Relaxed structures from a DFT study of an adlayer of CH3C on Si-terminated C49-TiSi2(021) (axes a < c < b)

They can include metastable forms and reference structures, such as a clean host or a free molecule. Learned potentials proposed many of the starting structures, and made any amorphous part.

A slab (C22H33Si60Ti30), relaxed in rev-vdW-DF2 with the first 50 atoms held:
145
Lattice="11.7086 0 0 -1.6479 11.592 0 0 0 25" pbc="T T F"
Si 1.822 2.099 6
Si 10.859 4.418 6
Si 8.188 6.736 6
Si 5.517 9.055 6
Si 2.845 11.373 6
Si 8.806 2.053 6.371
Si 6.135 4.371 6.371
Si 3.464 6.689 6.371
Si 0.793 9.008 6.371
Si 9.83 11.326 6.371
Ti 7.108 0.096 7.026
Ti 4.437 2.414 7.026
Ti 1.766 4.732 7.026
Ti -0.906 7.051 7.026
Ti 8.132 9.369 7.026
Ti 11.299 2.226 7.299
Ti 8.627 4.544 7.299
Ti 5.956 6.863 7.299
Ti 3.285 9.181 7.299
Ti 0.614 11.499 7.299
Si 9.6 0.269 7.954
Si 6.929 2.587 7.954
Si 4.258 4.906 7.954
Si 1.586 7.224 7.954
Si -1.085 9.543 7.954
Si 4.876 0.222 8.325
Si 2.205 2.541 8.325
Si -0.466 4.859 8.325
Si 8.571 7.177 8.325
Si 5.9 9.496 8.325
Si 0.732 0.844 9.162
Si 9.77 3.162 9.162
Si 7.098 5.481 9.162
Si 4.427 7.799 9.162
Si 1.756 10.117 9.162
Si 7.717 0.797 9.533
Si 5.045 3.115 9.533
Si 2.374 5.434 9.533
Si -0.297 7.752 9.533
Si 8.74 10.07 9.533
Ti 3.347 1.158 10.188
Ti 0.676 3.477 10.188
Ti 9.713 5.795 10.188
Ti 7.042 8.114 10.188
Ti 4.371 10.432 10.188
Ti 10.209 0.97 10.46
Ti 7.538 3.289 10.46
Ti 4.866 5.607 10.46
Ti 2.195 7.926 10.46
Ti -0.476 10.244 10.46
Si 5.858 1.34 11.133
Si 3.18 3.633 11.079
Si 0.515 5.967 11.078
Si 9.525 8.299 11.073
Si 6.848 10.614 11.093
Si 1.15 1.33 11.499
Si 10.181 3.661 11.505
Si 7.548 5.963 11.502
Si 4.828 8.287 11.498
Si 2.159 10.569 11.503
Si 0.706 8.919 12.325
Si 8.755 2.003 12.405
Si 6.113 4.317 12.383
Si 3.441 6.587 12.4
Si 9.733 11.288 12.395
Si 3.954 1.803 12.713
Si 1.332 4.173 12.671
Si 10.33 6.512 12.657
Si 7.63 8.855 12.685
Si 4.934 11.077 12.741
Ti 6.022 6.942 13.331
Ti 11.36 2.321 13.376
Ti 0.569 11.51 13.394
Ti 3.882 4.313 13.5
Ti 8.671 4.589 13.485
Ti 3.289 9.104 13.452
Ti 1.188 6.713 13.598
Ti 10.152 9.061 13.568
Ti 7.437 11.385 13.576
Ti 6.536 2.116 13.741
Si -0.447 4.888 14.135
Si 8.577 7.174 14.137
Si 2.185 2.507 14.224
Si 3.003 11.569 14.234
Si 5.888 9.444 14.275
Si 0.727 9.011 14.675
Si 9.058 2.245 14.816
Si 6.25 4.656 14.807
Si 9.812 11.565 14.838
Si 3.817 6.553 14.913
C 1.143 1.236 15.073
C 10.338 3.631 15.072
C 7.395 6.14 15.068
C 4.806 8.183 15.09
C 1.851 10.373 15.118
C 5.831 0.915 15.214
C 7.411 3.14 15.352
C 2.031 6.868 15.415
C 10.165 9.839 15.44
C 9.696 0.589 15.492
C 4.532 4.904 15.54
C 6.266 0.522 16.586
C 1.266 1.365 16.617
C 10.599 3.842 16.583
C 7.462 6.539 16.561
C 4.832 8.346 16.639
C 1.85 10.667 16.631
H 7.402 7.632 16.674
H 3.694 0.133 16.849
H 7.305 0.794 16.776
H 4.312 3.117 16.754
H -0.04 4.027 16.778
C 4.038 4.187 16.792
C 10.061 9.302 16.839
H 4.524 11.034 16.779
H 2.237 1.783 16.924
C 7.477 3.356 16.877
H 2.937 4.217 16.851
C 1.672 6.972 16.873
H 10.439 8.267 16.898
C 9.598 0.208 16.982
H 0.486 2.018 17.027
H 10.055 4.72 16.966
H 8.413 6.231 17.028
H 0.579 6.952 17.024
H 3.931 8.87 16.984
H 5.699 8.924 16.995
H 1.165 0.391 17.118
H 8.997 9.266 17.133
H 0.878 10.42 17.079
H 7.37 10.869 17.115
H 10.3 2.977 17.197
H 8.011 4.268 17.161
H 6.64 6.105 17.152
H 4.855 7.376 17.164
H 2.604 10.082 17.177
H 6.465 3.419 17.308
H 2.055 7.893 17.348
H 10.582 0.043 17.445
H 5.655 1.026 17.361
H 7.982 2.533 17.399
H 2.112 6.139 17.45
H 9.118 0.981 17.599
H -1.135 9.901 17.615
H 4.439 4.61 17.734

A slab (C22H33Si60Ti30), relaxed in rev-vdW-DF2 with the first 50 atoms held:
145
Lattice="11.7086 0 0 -1.6479 11.592 0 0 0 25" pbc="T T F"
Si 1.822 2.099 6
Si 10.859 4.418 6
Si 8.188 6.736 6
Si 5.517 9.055 6
Si 2.845 11.373 6
Si 8.806 2.053 6.371
Si 6.135 4.371 6.371
Si 3.464 6.689 6.371
Si 0.793 9.008 6.371
Si 9.83 11.326 6.371
Ti 7.108 0.096 7.026
Ti 4.437 2.414 7.026
Ti 1.766 4.732 7.026
Ti -0.906 7.051 7.026
Ti 8.132 9.369 7.026
Ti 11.299 2.226 7.299
Ti 8.627 4.544 7.299
Ti 5.956 6.863 7.299
Ti 3.285 9.181 7.299
Ti 0.614 11.499 7.299
Si 9.6 0.269 7.954
Si 6.929 2.587 7.954
Si 4.258 4.906 7.954
Si 1.586 7.224 7.954
Si -1.085 9.543 7.954
Si 4.876 0.222 8.325
Si 2.205 2.541 8.325
Si -0.466 4.859 8.325
Si 8.571 7.177 8.325
Si 5.9 9.496 8.325
Si 0.732 0.844 9.162
Si 9.77 3.162 9.162
Si 7.098 5.481 9.162
Si 4.427 7.799 9.162
Si 1.756 10.117 9.162
Si 7.717 0.797 9.533
Si 5.045 3.115 9.533
Si 2.374 5.434 9.533
Si -0.297 7.752 9.533
Si 8.74 10.07 9.533
Ti 3.347 1.158 10.188
Ti 0.676 3.477 10.188
Ti 9.713 5.795 10.188
Ti 7.042 8.114 10.188
Ti 4.371 10.432 10.188
Ti 10.209 0.97 10.46
Ti 7.538 3.289 10.46
Ti 4.866 5.607 10.46
Ti 2.195 7.926 10.46
Ti -0.476 10.244 10.46
Si 5.845 1.352 11.133
Si 3.178 3.637 11.093
Si 0.51 5.961 11.073
Si 9.53 8.305 11.078
Si 6.844 10.615 11.079
Si 1.159 1.309 11.498
Si 10.184 3.676 11.502
Si 7.535 5.958 11.505
Si 4.849 8.28 11.498
Si 2.146 10.58 11.503
Si 0.717 8.91 12.324
Si 8.756 2.023 12.383
Si 6.094 4.313 12.405
Si 3.441 6.587 12.395
Si 9.731 11.29 12.4
Si 3.905 1.807 12.74
Si 1.328 4.164 12.685
Si 10.336 6.508 12.657
Si 7.638 8.861 12.67
Si 4.922 11.123 12.713
Ti 11.368 2.303 13.331
Ti 6.042 6.936 13.374
Ti 3.3 9.138 13.395
Ti 8.665 4.595 13.485
Ti 7.417 11.406 13.499
Ti 0.535 11.492 13.452
Ti 3.86 4.328 13.576
Ti 1.177 6.69 13.567
Ti 10.174 9.077 13.599
Ti 6.517 2.133 13.741
Si -0.47 4.866 14.136
Si 8.597 7.201 14.135
Si 5.869 9.471 14.223
Si 3.016 11.557 14.234
Si 2.156 2.522 14.275
Si 0.804 8.944 14.674
Si 9.072 2.207 14.806
Si 6.288 4.648 14.817
Si 3.706 6.701 14.839
Si 11.29 0.067 14.915
C 1.058 1.273 15.089
C 10.379 3.55 15.066
C 7.48 6.11 15.071
C 4.758 8.26 15.072
C 1.995 10.248 15.119
C 5.43 1.264 15.214
C 7.408 3.145 15.352
C 1.947 6.811 15.439
C 10.203 9.935 15.416
C 9.557 0.543 15.541
C 4.561 5.043 15.496
C 1.218 1.321 16.637
C 4.981 1.638 16.587
C 10.767 3.673 16.558
C 7.651 6.399 16.582
C 4.867 8.402 16.615
C 2.284 10.288 16.631
H 7.814 0.072 16.749
H 0.149 3.765 16.668
H 3.923 1.397 16.778
H 5.109 2.704 16.78
C 1.429 6.638 16.838
H 7.686 7.484 16.777
H 7.447 10.456 16.848
C 7.263 11.542 16.79
C 7.614 3.242 16.876
H 0.351 6.872 16.897
H 5.135 9.425 16.922
C -1.357 9.589 16.873
H 3.303 10.633 16.851
H 1.861 0.5 16.983
H 1.671 2.259 16.994
H 10.331 4.573 17.024
C 4.193 4.887 16.984
H 8.596 5.982 16.966
H 5.629 7.729 17.026
H 10.488 8.504 17.02
H 3.35 4.185 17.113
H 1.539 5.58 17.135
H 3.919 8.156 17.117
H 2.178 9.29 17.08
H 0.254 1.21 17.163
H 10.452 2.799 17.15
H 8.443 3.897 17.159
H 6.835 5.983 17.195
H 1.597 10.951 17.177
H 7.815 2.249 17.308
H 5.562 1.099 17.362
H 6.729 3.63 17.399
H 3.896 5.838 17.45
H 9.464 9.904 17.449
H -0.5 10.098 17.35
H 5.023 4.514 17.602
H 1.951 7.23 17.613
H 9.271 0.404 17.735

A slab (C22H33Si60Ti30), relaxed in rev-vdW-DF2 with the first 50 atoms held:
145
Lattice="11.7086 0 0 -1.6479 11.592 0 0 0 25" pbc="T T F"
Si 1.822 2.099 6
Si 10.859 4.418 6
Si 8.188 6.736 6
Si 5.517 9.055 6
Si 2.845 11.373 6
Si 8.806 2.053 6.371
Si 6.135 4.371 6.371
Si 3.464 6.689 6.371
Si 0.793 9.008 6.371
Si 9.83 11.326 6.371
Ti 7.108 0.096 7.026
Ti 4.437 2.414 7.026
Ti 1.766 4.732 7.026
Ti -0.906 7.051 7.026
Ti 8.132 9.369 7.026
Ti 11.299 2.226 7.299
Ti 8.627 4.544 7.299
Ti 5.956 6.863 7.299
Ti 3.285 9.181 7.299
Ti 0.614 11.499 7.299
Si 9.6 0.269 7.954
Si 6.929 2.587 7.954
Si 4.258 4.906 7.954
Si 1.586 7.224 7.954
Si -1.085 9.543 7.954
Si 4.876 0.222 8.325
Si 2.205 2.541 8.325
Si -0.466 4.859 8.325
Si 8.571 7.177 8.325
Si 5.9 9.496 8.325
Si 0.732 0.844 9.162
Si 9.77 3.162 9.162
Si 7.098 5.481 9.162
Si 4.427 7.799 9.162
Si 1.756 10.117 9.162
Si 7.717 0.797 9.533
Si 5.045 3.115 9.533
Si 2.374 5.434 9.533
Si -0.297 7.752 9.533
Si 8.74 10.07 9.533
Ti 3.347 1.158 10.188
Ti 0.676 3.477 10.188
Ti 9.713 5.795 10.188
Ti 7.042 8.114 10.188
Ti 4.371 10.432 10.188
Ti 10.209 0.97 10.46
Ti 7.538 3.289 10.46
Ti 4.866 5.607 10.46
Ti 2.195 7.926 10.46
Ti -0.476 10.244 10.46
Si 5.865 1.348 11.132
Si 3.172 3.64 11.073
Si 0.502 5.961 11.08
Si 9.519 8.283 11.057
Si 6.858 10.612 11.091
Si 1.149 1.342 11.494
Si 10.189 3.647 11.524
Si 7.551 5.969 11.509
Si 4.829 8.303 11.494
Si 2.159 10.555 11.49
Si 8.752 1.989 12.407
Si 6.094 4.339 12.39
Si 3.423 6.607 12.378
Si 0.704 8.918 12.361
Si 9.77 11.267 12.378
Si 3.971 1.835 12.701
Si 1.316 4.149 12.68
Si 10.309 6.498 12.656
Si 7.638 8.845 12.676
Si 4.958 11.093 12.728
Ti 5.996 6.952 13.319
Ti 0.631 11.536 13.338
Ti 11.364 2.241 13.446
Ti 3.289 9.154 13.449
Ti 3.832 4.356 13.505
Ti 8.644 4.571 13.509
Ti 10.141 9.018 13.457
Ti 1.179 6.728 13.58
Ti 7.52 11.365 13.599
Ti 6.533 2.146 13.756
Si -0.458 4.861 14.123
Si 8.553 7.169 14.146
Si 4.713 0.035 14.217
Si 2.201 2.486 14.223
Si 5.882 9.448 14.248
Si 9.05 2.242 14.785
Si 6.157 4.696 14.811
Si 3.682 6.679 14.819
Si 0.66 9.126 14.805
Si 10.052 11.333 14.81
C 1.192 1.189 15.079
C 10.335 3.621 15.103
C 7.336 6.156 15.072
C 4.771 8.211 15.084
C 1.898 10.457 15.077
C 5.89 0.946 15.233
C 7.427 3.21 15.34
C 9.853 0.515 15.407
C 1.698 7.269 15.405
C 4.386 5.025 15.52
C -1.099 9.617 15.496
C 6.378 0.509 16.573
C 1.288 1.374 16.617
C 10.601 3.887 16.605
C 7.413 6.542 16.567
C 4.849 8.365 16.628
C 1.925 10.781 16.588
H 7.416 0.81 16.745
H 7.373 7.633 16.69
H 4.688 11.009 16.713
H 3.716 0.261 16.779
H 4.212 3.296 16.817
H -0.035 4.062 16.79
H 2.795 4.346 16.848
C 3.898 4.356 16.8
H 10.241 7.931 16.816
C 10.073 9.022 16.789
C 9.837 0.302 16.932
H 2.217 1.881 16.922
C 7.476 3.398 16.869
H 10.074 4.792 16.949
C 1.655 7.286 16.919
H 8.983 9.167 16.871
H 0.453 1.979 16.99
H 8.36 6.217 17.028
H 3.987 8.934 17.002
H 5.751 8.899 16.96
H 4.836 7.391 17.144
H 2.731 10.254 17.116
H 0.98 10.488 17.072
H 1.257 0.412 17.151
H 8.01 4.301 17.179
H 6.587 6.115 17.158
H 7.482 11.079 17.168
H 10.809 0.003 17.349
H 10.289 3.063 17.265
H 6.459 3.452 17.293
H 2.194 6.421 17.34
H 0.606 7.213 17.254
H 5.775 0.947 17.392
H 7.968 2.56 17.383
H 2.081 8.186 17.389
H 9.52 1.182 17.512
H 4.274 4.834 17.726
H -1.176 9.452 17.702

A slab (C22H33Si60Ti30), relaxed in rev-vdW-DF2 with the first 50 atoms held:
145
Lattice="11.7086 0 0 -1.6479 11.592 0 0 0 25" pbc="T T F"
Si 1.822 2.099 6
Si 10.859 4.418 6
Si 8.188 6.736 6
Si 5.517 9.055 6
Si 2.845 11.373 6
Si 8.806 2.053 6.371
Si 6.135 4.371 6.371
Si 3.464 6.689 6.371
Si 0.793 9.008 6.371
Si 9.83 11.326 6.371
Ti 7.108 0.096 7.026
Ti 4.437 2.414 7.026
Ti 1.766 4.732 7.026
Ti -0.906 7.051 7.026
Ti 8.132 9.369 7.026
Ti 11.299 2.226 7.299
Ti 8.627 4.544 7.299
Ti 5.956 6.863 7.299
Ti 3.285 9.181 7.299
Ti 0.614 11.499 7.299
Si 9.6 0.269 7.954
Si 6.929 2.587 7.954
Si 4.258 4.906 7.954
Si 1.586 7.224 7.954
Si -1.085 9.543 7.954
Si 4.876 0.222 8.325
Si 2.205 2.541 8.325
Si -0.466 4.859 8.325
Si 8.571 7.177 8.325
Si 5.9 9.496 8.325
Si 0.732 0.844 9.162
Si 9.77 3.162 9.162
Si 7.098 5.481 9.162
Si 4.427 7.799 9.162
Si 1.756 10.117 9.162
Si 7.717 0.797 9.533
Si 5.045 3.115 9.533
Si 2.374 5.434 9.533
Si -0.297 7.752 9.533
Si 8.74 10.07 9.533
Ti 3.347 1.158 10.188
Ti 0.676 3.477 10.188
Ti 9.713 5.795 10.188
Ti 7.042 8.114 10.188
Ti 4.371 10.432 10.188
Ti 10.209 0.97 10.46
Ti 7.538 3.289 10.46
Ti 4.866 5.607 10.46
Ti 2.195 7.926 10.46
Ti -0.476 10.244 10.46
Si 5.865 1.348 11.132
Si 3.172 3.64 11.073
Si 0.502 5.961 11.08
Si 9.519 8.283 11.057
Si 6.858 10.612 11.091
Si 1.149 1.342 11.494
Si 10.189 3.647 11.524
Si 7.551 5.969 11.509
Si 4.829 8.303 11.494
Si 2.16 10.555 11.49
Si 8.752 1.989 12.407
Si 6.094 4.339 12.389
Si 3.424 6.607 12.377
Si 0.704 8.917 12.36
Si 9.769 11.267 12.379
Si 3.971 1.835 12.701
Si 1.316 4.149 12.68
Si 10.31 6.497 12.656
Si 7.638 8.845 12.676
Si 4.958 11.093 12.728
Ti 5.996 6.952 13.319
Ti 0.631 11.536 13.337
Ti 11.363 2.242 13.446
Ti 3.289 9.154 13.449
Ti 3.832 4.355 13.505
Ti 8.644 4.571 13.508
Ti 10.141 9.018 13.457
Ti 1.179 6.728 13.58
Ti 7.519 11.365 13.6
Ti 6.533 2.146 13.755
Si -0.458 4.861 14.124
Si 8.553 7.169 14.146
Si 4.712 0.035 14.217
Si 2.2 2.486 14.223
Si 5.882 9.447 14.248
Si 9.05 2.242 14.785
Si 6.156 4.696 14.811
Si 3.683 6.679 14.819
Si 0.66 9.126 14.805
Si 10.051 11.334 14.81
C 1.193 1.188 15.079
C 10.335 3.621 15.104
C 7.336 6.156 15.072
C 4.771 8.211 15.085
C 1.898 10.456 15.076
C 5.89 0.945 15.231
C 7.426 3.21 15.339
C 9.852 0.515 15.407
C 1.698 7.269 15.405
C 4.386 5.025 15.52
C -1.099 9.617 15.496
C 6.378 0.508 16.572
C 1.291 1.373 16.617
C 10.6 3.884 16.606
C 7.415 6.54 16.567
C 4.851 8.363 16.628
C 1.926 10.779 16.588
H 7.418 0.803 16.742
H 7.377 7.632 16.69
H 4.683 11.008 16.713
H 3.72 0.258 16.78
H 4.21 3.296 16.818
H -0.036 4.061 16.792
H 2.794 4.346 16.847
C 3.897 4.356 16.8
H 10.24 7.931 16.815
C 10.073 9.022 16.79
C 9.836 0.3 16.933
H 2.221 1.877 16.921
C 7.473 3.396 16.868
C 1.655 7.285 16.919
H 8.984 9.168 16.872
H 0.457 1.979 16.992
H 10.071 4.788 16.951
H 8.362 6.213 17.027
H 3.99 8.932 17.003
H 5.754 8.897 16.96
H 4.838 7.388 17.144
H 2.732 10.249 17.115
H 0.981 10.486 17.072
H 1.258 0.411 17.151
H 8.009 4.298 17.18
H 6.589 6.114 17.159
H 7.488 11.072 17.168
H 10.29 3.059 17.263
H 6.456 3.452 17.29
H 2.192 6.42 17.339
H 0.606 7.216 17.254
H 10.811 0.009 17.351
H 5.778 0.95 17.391
H 7.962 2.556 17.382
H 2.084 8.184 17.389
H 9.512 1.177 17.513
H 4.273 4.834 17.726
H -1.174 9.452 17.702

A slab (C24H36Si60Ti30), relaxed in rev-vdW-DF2 with the first 50 atoms held:
150
Lattice="11.7086 0 0 -1.6479 11.592 0 0 0 25" pbc="T T F"
Si 1.822 2.099 6
Si 10.859 4.418 6
Si 8.188 6.736 6
Si 5.517 9.055 6
Si 2.845 11.373 6
Si 8.806 2.053 6.371
Si 6.135 4.371 6.371
Si 3.464 6.689 6.371
Si 0.793 9.008 6.371
Si 9.83 11.326 6.371
Ti 7.108 0.096 7.026
Ti 4.437 2.414 7.026
Ti 1.766 4.732 7.026
Ti -0.906 7.051 7.026
Ti 8.132 9.369 7.026
Ti 11.299 2.226 7.299
Ti 8.627 4.544 7.299
Ti 5.956 6.863 7.299
Ti 3.285 9.181 7.299
Ti 0.614 11.499 7.299
Si 9.6 0.269 7.954
Si 6.929 2.587 7.954
Si 4.258 4.906 7.954
Si 1.586 7.224 7.954
Si -1.085 9.543 7.954
Si 4.876 0.222 8.325
Si 2.205 2.541 8.325
Si -0.466 4.859 8.325
Si 8.571 7.177 8.325
Si 5.9 9.496 8.325
Si 0.732 0.844 9.162
Si 9.77 3.162 9.162
Si 7.098 5.481 9.162
Si 4.427 7.799 9.162
Si 1.756 10.117 9.162
Si 7.717 0.797 9.533
Si 5.045 3.115 9.533
Si 2.374 5.434 9.533
Si -0.297 7.752 9.533
Si 8.74 10.07 9.533
Ti 3.347 1.158 10.188
Ti 0.676 3.477 10.188
Ti 9.713 5.795 10.188
Ti 7.042 8.114 10.188
Ti 4.371 10.432 10.188
Ti 10.209 0.97 10.46
Ti 7.538 3.289 10.46
Ti 4.866 5.607 10.46
Ti 2.195 7.926 10.46
Ti -0.476 10.244 10.46
Si 0.475 5.984 11.048
Si 5.811 1.349 11.122
Si 3.161 3.631 11.075
Si 6.904 10.613 11.102
Si 9.566 8.347 11.153
Si 4.901 8.192 11.437
Si 10.165 3.649 11.501
Si 7.465 5.928 11.487
Si 2.163 10.603 11.513
Si 1.147 1.334 11.559
Si 3.398 6.547 12.316
Si 8.675 2.03 12.435
Si 6.07 4.201 12.4
Si 0.751 8.922 12.39
Si 9.727 11.314 12.435
Si 4.957 11.072 12.494
Si 1.22 4.226 12.617
Si 10.311 6.584 12.716
Si 4.009 1.812 12.81
Si 7.638 8.892 12.837
Ti 3.394 9.028 13.119
Ti 8.643 4.656 13.358
Ti 5.981 6.862 13.434
Ti 11.169 2.308 13.476
Ti 3.789 4.385 13.513
Ti 1.149 6.669 13.455
Ti 0.645 11.509 13.53
Ti 6.44 1.806 13.701
Ti 10.257 9.214 13.801
Ti 7.342 11.501 13.757
Si 2.032 2.499 13.958
Si -0.487 4.891 14.174
Si 5.702 9.421 14.222
Si 8.523 7.116 14.312
C 4.379 0.921 14.494
Si 3.715 11.003 14.51
Si 11.516 0.046 14.811
Si 6.244 4.372 14.819
Si 3.463 6.725 14.769
Si 1.539 8.896 14.811
Si 8.712 2.489 14.92
C 4.718 8.07 15.036
C 0.982 1.518 15.1
C 9.941 3.948 15.089
C 7.315 5.902 15.05
C 0.278 10.171 15.196
C 5.491 11.063 15.226
C 9.8 0.98 15.388
C 4.311 4.921 15.369
C 9.332 8.372 15.367
C 1.783 7.167 15.518
C 7.001 2.864 15.68
C 4.045 1.43 15.887
H 3.815 2.505 15.898
H 3.197 0.889 16.317
C 1.114 2.169 16.496
H 1.802 3.031 16.475
H 4.894 1.272 16.562
C 9.982 4.38 16.575
C 7.351 6.093 16.587
C 4.622 8.322 16.566
H 10.074 5.475 16.655
C 8.92 8.811 16.737
C 0.153 10.339 16.705
C 5.674 11.193 16.726
H 0.152 2.558 16.833
H 1.094 5.574 16.848
C 1.132 6.675 16.798
H 0.084 7.022 16.837
H 3.897 9.126 16.778
C 10.088 0.947 16.903
C 4.167 4.898 16.885
H 8.316 6.46 16.945
H 6.587 6.815 16.901
H 7.82 8.824 16.866
H 7.66 0.6 16.993
H 5.582 8.611 17.014
H 9.286 9.822 16.966
H -0.572 11.114 17.01
H 10.839 3.963 17.124
H 9.07 4.095 17.115
H 7.164 5.159 17.131
H 4.266 7.445 17.125
H 6.422 10.49 17.122
H 11.129 0.686 17.15
C 6.78 2.707 17.201
H 4.21 3.859 17.249
H 3.187 5.295 17.187
H -0.165 9.412 17.211
H 1.127 10.621 17.155
H 1.488 1.486 17.276
H 4.742 11.011 17.289
H 9.496 0.157 17.378
H 9.873 1.888 17.432
H 4.93 5.462 17.444
H 6.195 1.827 17.505
H 9.301 8.139 17.531
H 6.256 3.566 17.64
H 1.637 7.044 17.712
H 7.733 2.632 17.752

A slab (C24H36Si60Ti30), relaxed in rev-vdW-DF2 with the first 50 atoms held:
150
Lattice="11.7086 0 0 -1.6479 11.592 0 0 0 25" pbc="T T F"
Si 1.822 2.099 6
Si 10.859 4.418 6
Si 8.188 6.736 6
Si 5.517 9.055 6
Si 2.845 11.373 6
Si 8.806 2.053 6.371
Si 6.135 4.371 6.371
Si 3.464 6.689 6.371
Si 0.793 9.008 6.371
Si 9.83 11.326 6.371
Ti 7.108 0.096 7.026
Ti 4.437 2.414 7.026
Ti 1.766 4.732 7.026
Ti -0.906 7.051 7.026
Ti 8.132 9.369 7.026
Ti 11.299 2.226 7.299
Ti 8.627 4.544 7.299
Ti 5.956 6.863 7.299
Ti 3.285 9.181 7.299
Ti 0.614 11.499 7.299
Si 9.6 0.269 7.954
Si 6.929 2.587 7.954
Si 4.258 4.906 7.954
Si 1.586 7.224 7.954
Si -1.085 9.543 7.954
Si 4.876 0.222 8.325
Si 2.205 2.541 8.325
Si -0.466 4.859 8.325
Si 8.571 7.177 8.325
Si 5.9 9.496 8.325
Si 0.732 0.844 9.162
Si 9.77 3.162 9.162
Si 7.098 5.481 9.162
Si 4.427 7.799 9.162
Si 1.756 10.117 9.162
Si 7.717 0.797 9.533
Si 5.045 3.115 9.533
Si 2.374 5.434 9.533
Si -0.297 7.752 9.533
Si 8.74 10.07 9.533
Ti 3.347 1.158 10.188
Ti 0.676 3.477 10.188
Ti 9.713 5.795 10.188
Ti 7.042 8.114 10.188
Ti 4.371 10.432 10.188
Ti 10.209 0.97 10.46
Ti 7.538 3.289 10.46
Ti 4.866 5.607 10.46
Ti 2.195 7.926 10.46
Ti -0.476 10.244 10.46
Si 0.475 5.984 11.048
Si 5.811 1.349 11.123
Si 3.161 3.631 11.075
Si 6.904 10.613 11.102
Si 9.566 8.347 11.154
Si 4.901 8.192 11.436
Si 10.165 3.649 11.501
Si 7.465 5.928 11.487
Si 2.163 10.603 11.514
Si 1.147 1.335 11.559
Si 3.398 6.548 12.316
Si 8.674 2.03 12.435
Si 6.07 4.201 12.4
Si 0.751 8.922 12.39
Si 9.727 11.315 12.436
Si 4.957 11.072 12.494
Si 1.22 4.226 12.616
Si 10.312 6.585 12.716
Si 4.009 1.811 12.811
Si 7.638 8.892 12.837
Ti 3.395 9.028 13.118
Ti 8.643 4.657 13.357
Ti 5.981 6.863 13.433
Ti 11.169 2.308 13.476
Ti 3.789 4.385 13.513
Ti 1.149 6.669 13.454
Ti 0.644 11.509 13.531
Ti 6.439 1.806 13.701
Ti 10.257 9.214 13.801
Ti 7.342 11.501 13.757
Si 2.032 2.499 13.959
Si -0.486 4.892 14.174
Si 5.702 9.421 14.223
Si 8.523 7.117 14.312
C 4.38 0.922 14.495
Si 3.716 11.003 14.511
Si 11.514 0.047 14.811
Si 6.244 4.373 14.818
Si 3.463 6.724 14.769
Si 1.539 8.896 14.812
Si 8.713 2.49 14.919
C 7.313 5.905 15.049
C 4.716 8.07 15.036
C 0.982 1.518 15.1
C 9.939 3.951 15.088
C 0.278 10.17 15.196
C 5.491 11.062 15.228
C 9.801 0.982 15.386
C 4.311 4.921 15.369
C 9.331 8.374 15.367
C 1.783 7.166 15.518
C 7.001 2.865 15.678
C 4.046 1.431 15.888
H 3.822 2.508 15.899
H 3.194 0.895 16.316
C 1.115 2.17 16.497
H 1.809 3.026 16.478
H 4.893 1.267 16.565
C 9.979 4.386 16.574
C 7.348 6.097 16.586
C 4.616 8.324 16.566
H 10.07 5.48 16.652
C 8.916 8.815 16.736
C 0.152 10.34 16.705
C 5.675 11.191 16.728
H 0.154 2.566 16.831
H 1.093 5.573 16.847
C 1.133 6.674 16.798
H 0.086 7.024 16.839
H 3.89 9.127 16.775
C 10.088 0.953 16.902
C 4.167 4.898 16.885
H 8.312 6.465 16.945
H 6.583 6.819 16.898
H 7.816 8.827 16.862
H 7.657 0.598 16.997
H 5.576 8.615 17.015
H 9.281 9.827 16.964
H -0.575 11.114 17.009
H 10.836 3.97 17.123
H 9.067 4.1 17.114
H 7.161 5.164 17.131
H 4.261 7.447 17.125
H 6.426 10.49 17.123
H 11.128 0.69 17.151
C 6.783 2.708 17.2
H 3.185 5.291 17.187
H -0.166 9.413 17.212
H 1.125 10.624 17.155
H 1.481 1.484 17.279
H 4.214 3.859 17.251
H 4.744 11.005 17.291
H 9.493 0.166 17.379
H 9.876 1.896 17.428
H 4.927 5.465 17.444
H 6.196 1.829 17.503
H 9.297 8.145 17.532
H 6.261 3.567 17.64
H 7.736 2.63 17.749
H 1.641 7.041 17.711
